Relaxed point defects in Y3Al5O12 (Ia-3d)

Each is one defect in a periodic cell, named by the atoms that it adds and removes. Nearby atoms may have rearranged, and its site needn't be the most stable one. Unless it was free, the lattice is the bulk crystal's, which may come from another functional.

One interstitial Ga atom (Al20GaO48Y12, charge +3), loosely relaxed in r2SCAN:
81
Lattice="6.0052 6.0052 -6.0052 6.0052 6.0052 6.0052 6.0052 -6.0052 -6.0052" pbc="T T T"
O 11.806 0.771 -10.325
Ga 10.405 1.419 -9.504
O 10.721 3.191 -8.738
O 13.275 2.438 -8.649
Al 10.142 -0.878 -8.201
O 9.402 0.768 -8.16
Al 12.05 2.95 -7.514
O 9.617 -2.33 -7.289
O 8.414 3.378 -7.234
O 7.737 -0.384 -6.504
O 6.696 -4.127 -6.437
O 11.434 1.751 -6.397
O 12.569 4.23 -6.441
Al 9.032 4.53 -6.031
Y 15.037 4.508 -6.033
Al 8.977 -1.431 -5.872
Y 8.959 1.523 -5.924
O 6.586 1.82 -5.618
O 10.255 -0.341 -5.42
O 7.841 5.685 -5.441
O 13.766 6.36 -5.431
O 8.495 -2.651 -4.77
O 14.37 2.621 -4.85
O 9.626 3.396 -4.82
Y 6.309 -2.816 -4.609
Y 11.971 3.013 -4.55
Al 6.012 3.075 -4.504
O 11.586 5.422 -4.274
O 6.37 -0.597 -4.175
O 12.396 0.646 -4.225
O 15.344 4.744 -3.689
O 8.655 1.226 -3.616
O 9.381 7.236 -3.617
O 7.264 3.621 -3.398
O 4.79 2.493 -3.335
O 13.235 8.436 -3.341
Y 4.544 0.214 -3.067
Al 14.909 2.978 -3.128
Y 13.411 5.987 -3.085
Al 7.54 0.012 -2.988
Y 10.541 0.021 -3.004
Al 9.04 3.033 -3.036
Y 7.516 6.002 -3.028
Al 10.491 6.019 -3.021
Al 9.064 9 -2.969
O 10.793 2.41 -2.663
O 13.192 3.661 -2.694
O 8.673 -1.199 -2.401
O 2.647 1.32 -2.385
O 9.389 4.799 -2.4
O 6.406 0.65 -1.802
O 5.769 5.307 -1.752
O 11.646 6.615 -1.816
Y 6.196 2.951 -1.478
Al 11.989 3.048 -1.545
Y 11.972 9.02 -1.476
O 8.446 2.663 -1.235
O 9.654 8.653 -1.215
O 4.222 -0.37 -0.727
O 10.248 0.41 -0.597
O 7.834 6.364 -0.627
O 11.368 4.233 -0.369
Al 8.95 1.465 -0.086
Al 5.98 -0.015 -0.047
Y 3.043 1.506 -0.023
Y 9.053 4.547 -0.049
Al 6.08 6.013 0.036
Al 11.993 6.055 -0.019
Al 9.018 7.516 -0.038
O 5.38 1.812 0.338
O 6.687 4.206 0.41
O 11.433 10.291 0.36
O 10.248 6.422 0.599
O 9.473 2.497 1.29
Al 5.992 3.01 1.502
O 8.698 4.951 2.379
O 4.809 3.625 2.643
Al 8.778 3.327 3.017
Al 7.514 6.122 3.007
O 6.421 5.441 4.202
Al 6.059 6.053 5.943

One interstitial Ga atom (Al20GaO48Y12, charge +1), loosely relaxed in r2SCAN:
81
Lattice="6.0052 6.0052 -6.0052 6.0052 6.0052 6.0052 6.0052 -6.0052 -6.0052" pbc="T T T"
O 11.455 -0.208 -10.092
Ga 10.844 1.479 -9.474
Al 10.387 -0.856 -8.678
O 13.353 2.559 -8.615
O 9.517 0.743 -8.309
Al 12.004 3.053 -7.561
O 9.691 -2.298 -7.432
O 8.469 3.382 -7.255
O 7.768 -0.358 -6.571
O 11.432 1.809 -6.422
O 12.596 4.248 -6.38
O 6.551 -4.205 -6.2
Al 9.065 -1.415 -6.035
Y 9.039 1.512 -5.999
Al 9.027 4.525 -6.005
Y 14.967 4.483 -6.039
Al 11.991 6.014 -5.995
O 6.663 1.819 -5.655
O 10.268 -0.324 -5.387
O 7.782 5.635 -5.396
O 13.754 6.406 -5.4
O 8.552 -2.589 -4.846
O 14.334 2.534 -4.824
O 9.636 3.389 -4.807
Y 6.316 -2.637 -4.503
Al 6.027 3.037 -4.531
Y 11.987 3.015 -4.52
O 6.413 -0.437 -4.211
O 12.367 0.657 -4.213
O 11.626 5.41 -4.218
O 15.13 4.631 -3.772
O 8.68 1.253 -3.618
O 9.369 7.231 -3.627
O 4.796 2.505 -3.366
O 7.263 3.586 -3.391
O 13.28 8.432 -3.335
Al 14.886 2.948 -3.083
Y 10.527 0.024 -2.991
Y 4.53 0.126 -3.013
Al 7.549 0.085 -2.973
Al 9.033 3.021 -3.019
Y 7.478 5.999 -2.98
Al 10.492 6.016 -3.013
Y 13.489 5.989 -3.025
O 4.763 -2.124 -2.611
O 10.778 2.388 -2.608
O 13.161 3.539 -2.584
O 8.672 -1.158 -2.421
O 9.369 4.802 -2.402
O 2.635 1.285 -2.319
O 6.393 0.645 -1.768
O 11.637 6.628 -1.809
O 5.799 5.254 -1.65
Y 6.156 2.963 -1.456
Y 11.993 8.964 -1.513
Al 11.956 2.963 -1.436
O 8.448 2.647 -1.203
O 9.642 8.634 -1.23
O 4.201 -0.305 -0.58
O 7.828 6.363 -0.619
O 10.216 0.377 -0.53
O 11.388 4.261 -0.362
Y 2.983 1.497 0.031
Al 8.976 1.5 0.018
Y 9.043 4.542 -0.026
Al 6.062 6.011 0.034
Al 12.019 6.085 -0.023
Al 9.021 7.505 -0.039
Al 11.973 11.906 0.025
O 11.382 10.116 0.227
O 5.37 1.831 0.375
O 6.705 4.204 0.446
O 10.259 6.421 0.598
O 9.502 2.611 1.317
Al 6.033 3.007 1.522
O 8.621 4.966 2.353
O 4.828 3.622 2.646
Al 3.086 3.023 3.021
Al 8.9 3.329 2.98
Al 7.484 6.121 3.022
O 6.394 5.464 4.228

One interstitial Ga atom (Al20GaO48Y12, charge +2, atomic moments summing to 0.8 μB), loosely relaxed in r2SCAN:
81
Lattice="6.0052 6.0052 -6.0052 6.0052 6.0052 6.0052 6.0052 -6.0052 -6.0052" pbc="T T T"
O 11.859 0.753 -10.344
Ga 10.109 0.556 -10.024
O 9.419 -1.212 -9.36
O 13.25 2.418 -8.602
O 9.472 1.038 -8.255
Al 10.083 -0.671 -7.743
Al 12.002 2.989 -7.514
O 9.58 -2.419 -7.186
O 8.426 3.386 -7.234
O 7.757 -0.345 -6.631
O 6.688 -4.156 -6.456
O 11.443 1.78 -6.36
O 12.595 4.235 -6.403
Y 14.985 4.539 -6.1
Al 9.051 4.539 -6.041
Y 8.953 1.592 -5.948
Al 8.818 -1.487 -5.835
O 10.183 -0.36 -5.749
O 6.586 1.842 -5.645
O 7.853 5.669 -5.455
O 13.733 6.391 -5.486
O 14.443 2.706 -4.816
O 9.639 3.419 -4.813
O 8.366 -2.671 -4.718
Y 6.075 -2.94 -4.515
Y 12.001 3.034 -4.534
Al 5.986 3.071 -4.5
O 6.429 -0.577 -4.25
O 12.368 0.603 -4.223
O 11.607 5.433 -4.247
O 8.688 1.212 -3.654
O 9.377 7.247 -3.62
O 7.263 3.608 -3.414
O 13.262 8.412 -3.359
O 4.8 2.452 -3.326
Al 7.536 0.025 -3.018
Y 4.539 0.055 -3.032
Y 10.544 0.052 -2.951
Al 14.984 2.984 -3.039
Al 9.04 3.054 -3.034
Y 7.49 6.028 -3.012
Al 10.481 6.028 -3.018
Y 13.407 6.027 -3.043
Al 9.023 8.996 -2.972
O 4.783 -2.426 -2.661
O 10.8 2.435 -2.661
O 13.216 3.646 -2.68
O 8.667 -1.187 -2.407
O 2.656 1.264 -2.411
O 9.376 4.814 -2.399
O 6.402 0.631 -1.822
O 11.623 6.639 -1.808
O 5.796 5.312 -1.74
Y 6.154 2.961 -1.503
Al 12.009 3.049 -1.532
Y 12 9.054 -1.502
O 8.432 2.665 -1.246
O 9.657 8.671 -1.222
O 4.234 -0.335 -0.673
O 10.259 0.436 -0.702
O 7.859 6.407 -0.587
O 11.401 4.245 -0.373
Al 0.114 0.05 -0.083
Al 8.974 1.5 -0.074
Al 5.976 0.005 -0.044
Y 3.036 1.518 -0.003
Y 9.052 4.545 -0.022
Al 6.135 6.033 0.015
Al 11.985 6.057 -0.017
Al 9.053 7.553 0.001
O 5.393 1.821 0.341
O 6.684 4.224 0.4
O 11.396 10.309 0.376
O 10.25 6.417 0.622
O 9.615 2.58 1.243
Al 6.023 3.015 1.496
O 8.671 4.839 2.379
O 4.796 3.654 2.599
Al 8.986 3.13 3.019
Al 7.536 6.046 2.981
O 6.426 5.411 4.194
